Relaxed structures: Ag(111) on V-ended V2AlC(0001) (211 MAX structure)

The metal film is strained to fit the substrate, and the learned potential PET-MAD placed it. DFT then relaxed the substrate's upper half and the film's two nearest planes, with the rest of the film rigid.

The substrate's slab alone (14 Al, 14 C and 28 V atoms), relaxed in r2SCAN+rVV10:
56
Lattice="-5.7599 -4.9883 0 1.44 -7.4824 0 0 0 31.6015" pbc="T T F"
Al -4.319 -10.809 5.5
Al -2.879 -8.315 5.5
Al 0.001 -8.315 5.5
Al -4.319 -5.821 5.5
Al -1.439 -5.821 5.5
Al -2.879 -3.327 5.5
Al 0.001 -3.327 5.5
V -4.32 -9.145 7.651
V -1.44 -9.145 7.651
V -2.88 -6.651 7.651
V 0 -6.651 7.651
V -4.32 -4.157 7.651
V -1.44 -4.157 7.651
V 0 -1.663 7.651
C -2.88 -9.977 8.779
C -4.32 -7.483 8.779
C -1.44 -7.482 8.779
C -2.88 -4.988 8.779
C 0 -4.988 8.779
C -1.44 -2.494 8.779
C 0 0 8.779
V -4.32 -10.808 9.905
V -2.88 -8.314 9.905
V 0 -8.314 9.905
V -4.32 -5.82 9.905
V -1.44 -5.82 9.905
V -2.88 -3.326 9.905
V 0 -3.326 9.905
Al -4.32 -9.145 12.056
Al -1.44 -9.145 12.056
Al -2.88 -6.651 12.056
Al 0 -6.651 12.056
Al -4.32 -4.157 12.056
Al -1.44 -4.157 12.056
Al 0 -1.663 12.056
V -4.322 -10.809 14.214
V -2.882 -8.315 14.214
V -0.002 -8.315 14.214
V -4.322 -5.821 14.214
V -1.442 -5.821 14.214
V -2.882 -3.327 14.214
V -0.002 -3.327 14.214
C -2.882 -9.979 15.363
C -4.322 -7.484 15.363
C -1.442 -7.485 15.363
C -2.882 -4.99 15.363
C -0.002 -4.99 15.363
C -1.442 -2.496 15.363
C -0.002 -0.002 15.363
V -4.322 -9.148 16.408
V -1.442 -9.148 16.408
V -2.882 -6.653 16.408
V -0.002 -6.653 16.408
V -4.322 -4.159 16.408
V -1.442 -4.159 16.408
V -0.002 -1.665 16.408

The strained film alone (28 Ag atoms), relaxed in r2SCAN+rVV10:
28
Lattice="-5.7599 -4.9883 0 1.44 -7.4824 0 0 0 31.6015" pbc="T T F"
Ag -2.449 -10.199 18.707
Ag -4.711 -8.418 18.707
Ag -2.037 -7.349 18.707
Ag 0.637 -6.28 18.707
Ag -4.3 -5.567 18.707
Ag -1.626 -4.498 18.707
Ag -1.214 -1.648 18.707
Ag -3.483 -11.501 21.052
Ag -3.072 -8.65 21.052
Ag -0.398 -7.581 21.052
Ag -5.335 -6.869 21.052
Ag -2.66 -5.8 21.052
Ag 0.014 -4.731 21.052
Ag -2.249 -2.949 21.052
Ag -4.121 -9.948 23.381
Ag -1.446 -8.879 23.381
Ag -3.709 -7.098 23.381
Ag -1.035 -6.029 23.381
Ag -3.298 -4.247 23.381
Ag -0.624 -3.179 23.381
Ag -0.212 -0.328 23.381
Ag -2.475 -10.186 25.734
Ag -4.738 -8.404 25.734
Ag -2.064 -7.335 25.734
Ag 0.611 -6.266 25.734
Ag -4.326 -5.554 25.734
Ag -1.652 -4.485 25.734
Ag -1.241 -1.635 25.734
